Relaxed surfaces of Ga3Hf10C6Sn2 (P-6m2)

Miller indices refer to the conventional cell with roughly a = 3.3 Å, c = 36.5 Å. A slab's termination, or an adsorbate's site, needn't be the most stable one. Unless it was free, the lattice is the bulk crystal's, which may come from another functional.

A (0001) slab (6 C, 3 Ga, 10 Hf and 2 Sn atoms), relaxed in r2SCAN:
21
Lattice="3.2963 0 0 -1.6482 2.8547 0 0 0 48.3071" pbc="T T F"
Sn 0 1.903 7.288
Hf 1.648 0.952 9.881
C 0 0 11.045
Hf 0 1.903 12.427
C 1.648 0.952 13.817
Hf 0 0 14.981
Ga 0 1.903 17.224
Hf 0 0 19.441
C 1.648 0.952 20.688
Hf 0 1.903 21.927
Ga 0 0 24.154
Hf 0 1.903 26.38
C 1.648 0.952 27.619
Hf 0 0 28.866
Ga 0 1.903 31.083
Hf 0 0 33.326
C 1.648 0.952 34.49
Hf 0 1.903 35.88
C 0 0 37.262
Hf 1.648 0.952 38.426
Sn 0 1.903 41.019

A (10-10) slab (24 C, 12 Ga, 40 Hf and 8 Sn atoms), relaxed in r2SCAN with the first 42 atoms held:
84
Lattice="3.2963 0 0 0 36.2073 0 0 0 29.2736" pbc="T T F"
Ga 0 0 12.258
Hf 0 4.715 12.258
Hf 0 9.171 12.258
C 0 13.101 12.258
C 0 23.107 12.258
Hf 0 27.037 12.258
Hf 0 31.492 12.258
Hf 1.648 2.228 13.209
Ga 1.648 6.934 13.209
Hf 1.648 11.728 13.209
Sn 1.648 16.654 13.209
Sn 1.648 19.554 13.209
Hf 1.648 24.48 13.209
Ga 1.648 29.273 13.209
Hf 1.648 33.979 13.209
C 0 3.469 14.161
C 0 10.338 14.161
Hf 0 14.284 14.161
Hf 0 21.923 14.161
C 0 25.87 14.161
C 0 32.738 14.161
Ga 1.648 0 15.113
Hf 1.648 4.715 15.113
Hf 1.648 9.171 15.113
C 1.648 13.101 15.113
C 1.648 23.107 15.113
Hf 1.648 27.037 15.113
Hf 1.648 31.492 15.113
Hf 0 2.228 16.064
Ga 0 6.934 16.064
Hf 0 11.728 16.064
Sn 0 16.654 16.064
Sn 0 19.554 16.064
Hf 0 24.48 16.064
Ga 0 29.273 16.064
Hf 0 33.979 16.064
C 1.648 3.469 17.016
C 1.648 10.338 17.016
Hf 1.648 14.284 17.016
Hf 1.648 21.923 17.016
C 1.648 25.87 17.016
C 1.648 32.738 17.016
Sn 1.648 16.604 7.436
Sn 1.648 19.604 7.436
Hf 0 14.279 8.563
Hf 0 21.929 8.563
C 1.648 13.084 9.366
C 1.648 23.124 9.366
Ga 1.648 0 9.861
Sn 0 16.678 10.31
Sn 0 19.53 10.31
Hf 0 2.246 10.471
Hf 0 11.764 10.468
Hf 0 24.443 10.468
Hf 0 33.961 10.471
C 1.648 3.517 11.26
C 1.648 10.344 11.296
Hf 1.648 14.329 11.328
Hf 1.648 21.878 11.328
C 1.648 25.863 11.296
C 1.648 32.69 11.26
Ga 0 0 17.929
Hf 0 4.739 17.953
Hf 0 9.136 17.958
C 0 13.131 17.973
C 0 23.076 17.973
Hf 0 27.071 17.958
Hf 0 31.468 17.953
Hf 1.648 11.713 18.787
Hf 1.648 24.495 18.787
Hf 1.648 2.219 18.863
Ga 1.648 6.942 18.937
Ga 1.648 29.265 18.937
Hf 1.648 33.988 18.863
C 0 3.414 19.886
C 0 10.409 19.877
C 0 25.798 19.877
C 0 32.793 19.886
Hf 1.648 4.673 20.686
Hf 1.648 9.232 20.7
Hf 1.648 26.975 20.7
Hf 1.648 31.534 20.686
Ga 0 6.939 21.299
Ga 0 29.269 21.299

A (10-12) slab (24 C, 12 Ga, 40 Hf and 8 Sn atoms), relaxed in r2SCAN with the first 38 atoms held:
84
Lattice="3.2963 0 0 0 36.6547 0 0 0 28.6445" pbc="T T F"
Sn 1.648 18.278 11.831
Hf 0 12.924 11.95
Hf 0 0.719 11.952
C 1.648 31.597 12.004
Hf 1.648 7.725 12.093
Hf 0 25.817 12.056
Hf 1.648 23.143 12.598
Ga 0 5.367 12.685
C 1.648 11.607 12.705
Hf 0 30.219 12.75
C 1.648 1.797 13.085
Hf 0 20.47 13.14
Ga 1.648 27.879 13.345
Hf 0 10.102 13.432
Ga 0 34.876 13.485
C 0 24.368 13.754
Hf 1.648 32.527 14.078
Hf 0 2.879 14.219
C 1.648 8.581 14.155
Sn 0 14.968 14.199
C 1.648 21.491 14.264
Sn 0 17.833 14.651
Hf 1.648 0.274 14.772
Hf 1.648 12.479 14.77
C 0 31.153 14.824
Hf 0 7.28 14.913
Hf 1.648 25.373 14.876
Hf 0 22.699 15.418
Ga 1.648 4.922 15.505
C 0 11.162 15.525
Hf 1.648 29.774 15.57
C 0 1.352 15.905
Hf 1.648 20.025 15.96
Ga 0 27.434 16.165
Hf 1.648 9.658 16.251
Ga 1.648 34.431 16.305
C 1.648 23.924 16.574
Hf 0 32.082 16.897
Hf 0 21.44 7.65
Ga 0 35.692 8.339
Sn 0 15.748 8.456
Sn 0 18.717 8.591
C 1.648 22.41 8.592
Hf 1.648 33.366 8.573
Hf 1.648 13.317 9.236
C 0 31.992 9.167
Hf 1.648 1.185 9.27
C 0 12.008 9.836
Hf 0 23.543 9.919
Hf 1.648 30.654 9.983
C 0 2.308 10.251
Hf 1.648 20.846 10.315
Hf 1.648 10.544 10.723
Ga 0 28.32 10.719
Ga 1.648 35.326 10.688
C 1.648 24.75 10.942
C 0 9.022 11.325
Sn 1.648 15.444 11.346
Hf 0 32.99 11.274
C 0 21.923 11.443
Hf 1.648 3.331 11.45
Hf 1.648 2.458 17.03
C 0 8.15 16.981
C 0 21.056 17.068
Sn 1.648 14.478 17.244
Sn 1.648 17.33 17.524
Hf 0 36.484 17.537
Hf 0 11.967 17.628
Hf 1.648 6.798 17.713
Hf 0 24.988 17.682
C 1.648 30.719 17.7
Hf 1.648 22.3 18.104
Ga 0 4.477 18.342
Hf 0 29.337 18.278
C 1.648 10.699 18.38
C 1.648 0.85 18.732
Ga 1.648 27.082 18.915
Hf 0 9.18 18.956
C 0 23.421 19.436
Hf 0 1.964 19.722
C 1.648 7.725 19.818
Hf 1.648 24.498 20.258
Hf 0 6.436 20.448
Ga 1.648 4.089 20.694

A (10-11) slab (24 C, 12 Ga, 40 Hf and 8 Sn atoms), relaxed in r2SCAN with the first 49 atoms held:
84
Lattice="3.2963 0 0 1.6482 36.3197 0 0 0 29.9485" pbc="T T F"
C 3.296 2.86 11.741
Sn 1.648 16.078 11.829
Hf 3.296 30.946 12.047
Sn 1.648 18.97 12.057
C 3.296 9.707 12.281
Hf 1.648 23.88 12.444
Ga 3.296 35.647 12.417
Hf 3.296 13.642 12.591
Hf 1.648 4.027 12.788
Ga 1.648 28.659 12.821
Hf 1.648 8.469 13.138
Hf 3.296 21.257 13.192
Hf 1.648 33.35 13.191
C 1.648 12.387 13.447
Hf 3.296 1.474 13.541
C 3.296 25.191 13.502
Ga 3.296 6.164 13.911
C 3.296 32.038 14.042
C 1.648 22.362 14.233
Hf 3.296 10.944 14.288
Hf 1.648 26.28 14.542
C 1.648 2.636 14.587
Sn 3.296 15.854 14.675
Sn 3.296 18.745 14.903
Hf 1.648 30.722 14.893
C 1.648 9.483 15.127
Hf 3.296 23.656 15.29
Ga 1.648 35.422 15.263
Hf 1.648 13.417 15.437
Hf 3.296 3.803 15.634
Ga 3.296 28.435 15.667
Hf 3.296 8.245 15.984
Hf 1.648 21.033 16.038
Hf 3.296 33.126 16.037
C 3.296 12.163 16.293
C 1.648 24.967 16.348
Hf 1.648 1.249 16.387
Ga 1.648 5.94 16.757
C 1.648 31.814 16.888
Hf 1.648 10.719 17.134
C 3.296 22.138 17.079
C 3.296 2.412 17.433
Hf 3.296 26.056 17.388
Sn 1.648 15.63 17.521
Sn 1.648 18.521 17.749
Hf 3.296 30.497 17.738
C 3.296 9.259 17.973
Hf 1.648 23.432 18.136
Ga 3.296 35.198 18.109
Hf 3.296 21.795 7.643
C 1.648 22.846 8.509
Sn 3.296 19.156 8.781
Sn 3.296 16.19 8.915
Hf 3.296 24.064 9.732
Hf 1.648 13.819 9.855
Ga 1.648 35.826 10.014
Hf 1.648 21.415 10.349
Hf 3.296 33.546 10.459
C 3.296 12.561 10.555
C 1.648 25.406 10.64
Hf 1.648 1.685 10.818
C 1.648 32.217 11.145
C 3.296 22.577 11.386
Hf 1.648 11.175 11.555
Hf 3.296 26.483 11.678
Hf 3.296 13.14 18.31
Hf 1.648 3.603 18.466
Ga 1.648 28.204 18.523
Hf 1.648 7.979 18.814
Hf 1.648 32.925 18.834
Hf 3.296 1.019 19.177
C 1.648 11.94 19.168
C 3.296 24.668 19.243
Ga 3.296 5.716 19.621
C 3.296 31.655 19.763
Hf 3.296 10.46 19.859
Hf 1.648 25.821 20.137
C 1.648 2.132 20.29
Hf 1.648 30.335 20.459
C 1.648 9.08 20.836
Ga 3.296 28.04 20.901
Hf 3.296 3.321 21.189
Hf 3.296 7.841 21.564
Ga 1.648 5.518 21.99

A (10-13) slab (24 C, 12 Ga, 40 Hf and 8 Sn atoms), relaxed in r2SCAN with the first 37 atoms held:
84
Lattice="3.2963 0 0 1.6482 37.2064 0 0 0 28.6334" pbc="T T F"
C 1.648 10.778 11.951
Hf 3.296 32.19 12.127
Hf 3.296 24.997 12.381
Hf 3.296 9.223 12.561
Hf 1.648 22.289 12.719
Hf 3.296 1.96 12.799
C 1.648 30.764 12.767
Hf 3.296 19.582 13.056
C 1.648 7.651 13.167
Hf 3.296 36.528 13.153
Hf 3.296 29.332 13.407
Sn 3.296 14.016 13.695
Hf 3.296 6.296 13.825
Ga 1.648 26.954 13.822
C 3.296 23.423 13.965
Hf 1.648 11.491 14.076
Ga 1.648 3.9 14.236
C 1.648 20.515 14.255
C 3.296 0.31 14.365
Sn 3.296 16.838 14.363
Ga 3.296 33.921 14.492
C 3.296 10.12 14.729
Hf 1.648 31.533 14.905
Hf 1.648 24.339 15.159
Hf 1.648 8.565 15.339
Hf 3.296 21.632 15.497
C 3.296 30.107 15.545
Hf 1.648 1.303 15.577
Hf 1.648 18.925 15.834
C 3.296 6.994 15.945
Hf 1.648 35.87 15.931
Hf 1.648 28.675 16.185
Sn 1.648 13.359 16.473
Hf 1.648 5.639 16.603
Ga 3.296 26.297 16.6
C 1.648 22.766 16.743
Hf 3.296 10.834 16.854
Hf 3.296 21.004 7.64
Sn 3.296 15.248 8.001
Sn 3.296 18.21 8.337
Hf 1.648 12.774 8.623
C 1.648 21.897 8.658
C 3.296 11.429 9.136
Ga 3.296 35.086 9.386
Hf 1.648 32.757 9.466
Hf 1.648 9.911 9.896
C 3.296 31.347 9.956
Hf 3.296 22.908 10.076
Hf 1.648 20.202 10.247
C 3.296 8.333 10.379
Hf 1.648 37.159 10.481
Hf 1.648 29.956 10.681
Sn 1.648 14.731 10.867
Hf 1.648 6.999 11.039
C 1.648 24.024 11.191
Ga 3.296 27.586 11.24
Hf 3.296 12.195 11.325
Sn 1.648 17.531 11.443
C 3.296 21.167 11.469
C 1.648 0.924 11.567
Ga 3.296 4.545 11.652
Ga 1.648 34.568 11.722
C 3.296 19.87 17.018
Ga 3.296 3.236 17.096
C 3.296 36.85 17.111
Sn 1.648 16.132 17.166
Ga 1.648 33.273 17.253
C 1.648 9.498 17.527
Hf 3.296 30.871 17.648
Hf 3.296 23.743 17.927
Hf 3.296 7.928 17.994
Hf 1.648 21.031 18.145
Hf 3.296 0.668 18.316
C 1.648 29.46 18.37
Hf 3.296 35.244 18.662
C 1.648 6.397 18.766
Hf 3.296 28.044 18.848
Hf 3.296 5.062 19.297
Ga 1.648 25.742 19.31
Ga 1.648 2.72 19.623
C 3.296 22.049 19.558
C 1.648 36.185 19.972
Hf 1.648 23.061 20.459
Hf 1.648 0.084 20.849
